Relaxed surfaces of PtRh2S4 (C2/m)

Miller indices refer to the conventional cell with roughly a = 10.5 Å, b = 10.9 Å, c = 6.3 Å, beta = 108.5°. A slab's termination, or an adsorbate's site, needn't be the most stable one. Unless it was free, the lattice is the bulk crystal's, which may come from another functional.

A (100) slab (9 Pt, 18 Rh and 36 S atoms), relaxed in r2SCAN+rVV10:
63
Lattice="6.3174 0 0 0 10.8476 0 0 0 27.3898" pbc="T T F"
S 5.955 2.227 7.124
S 5.955 8.621 7.124
S 2.786 3.642 7.397
S 2.786 7.206 7.397
S 5.943 5.424 7.451
Rh 5.755 0 7.562
Rh 1.77 1.619 7.568
Rh 1.77 9.229 7.568
S 3.394 0 7.831
Pt 4.86 3.672 8.673
Pt 1.681 5.424 8.704
Pt 4.86 7.175 8.673
S 0.029 0 9.652
S 3.744 5.424 9.865
S 0.555 3.692 9.986
S 0.555 7.156 9.986
Rh 1.579 1.568 10.137
Rh 1.579 9.28 10.137
Rh 4.099 0 10.221
S 3.744 2.252 10.182
S 3.744 8.596 10.182
S 4.344 3.184 12.162
Rh 3.994 5.424 12.179
S 4.344 7.663 12.162
S 1.146 1.777 12.43
Rh 0.154 3.881 12.358
Rh 0.154 6.966 12.358
S 1.146 9.07 12.43
S 4.242 0 12.51
S 1.759 5.424 12.882
Pt 0 0 13.695
Pt 3.159 1.855 13.695
Pt 3.159 8.992 13.695
S 4.559 5.424 14.507
S 2.075 0 14.88
S 5.171 1.777 14.959
Rh 6.163 3.881 15.032
Rh 6.163 6.966 15.032
S 5.171 9.07 14.959
S 1.973 3.184 15.228
Rh 2.323 5.424 15.211
S 1.973 7.663 15.228
Rh 2.219 0 17.169
S 2.574 2.252 17.208
S 2.574 8.596 17.208
Rh 4.738 1.568 17.253
Rh 4.738 9.28 17.253
S 5.763 3.692 17.403
S 5.763 7.156 17.403
S 2.574 5.424 17.525
S 6.289 0 17.738
Pt 1.458 3.672 18.717
Pt 4.636 5.424 18.685
Pt 1.458 7.175 18.717
S 2.924 0 19.558
Rh 0.563 0 19.828
Rh 4.547 1.619 19.822
Rh 4.547 9.229 19.822
S 0.375 5.424 19.938
S 3.531 3.642 19.993
S 3.531 7.206 19.993
S 0.362 2.227 20.266
S 0.362 8.621 20.266
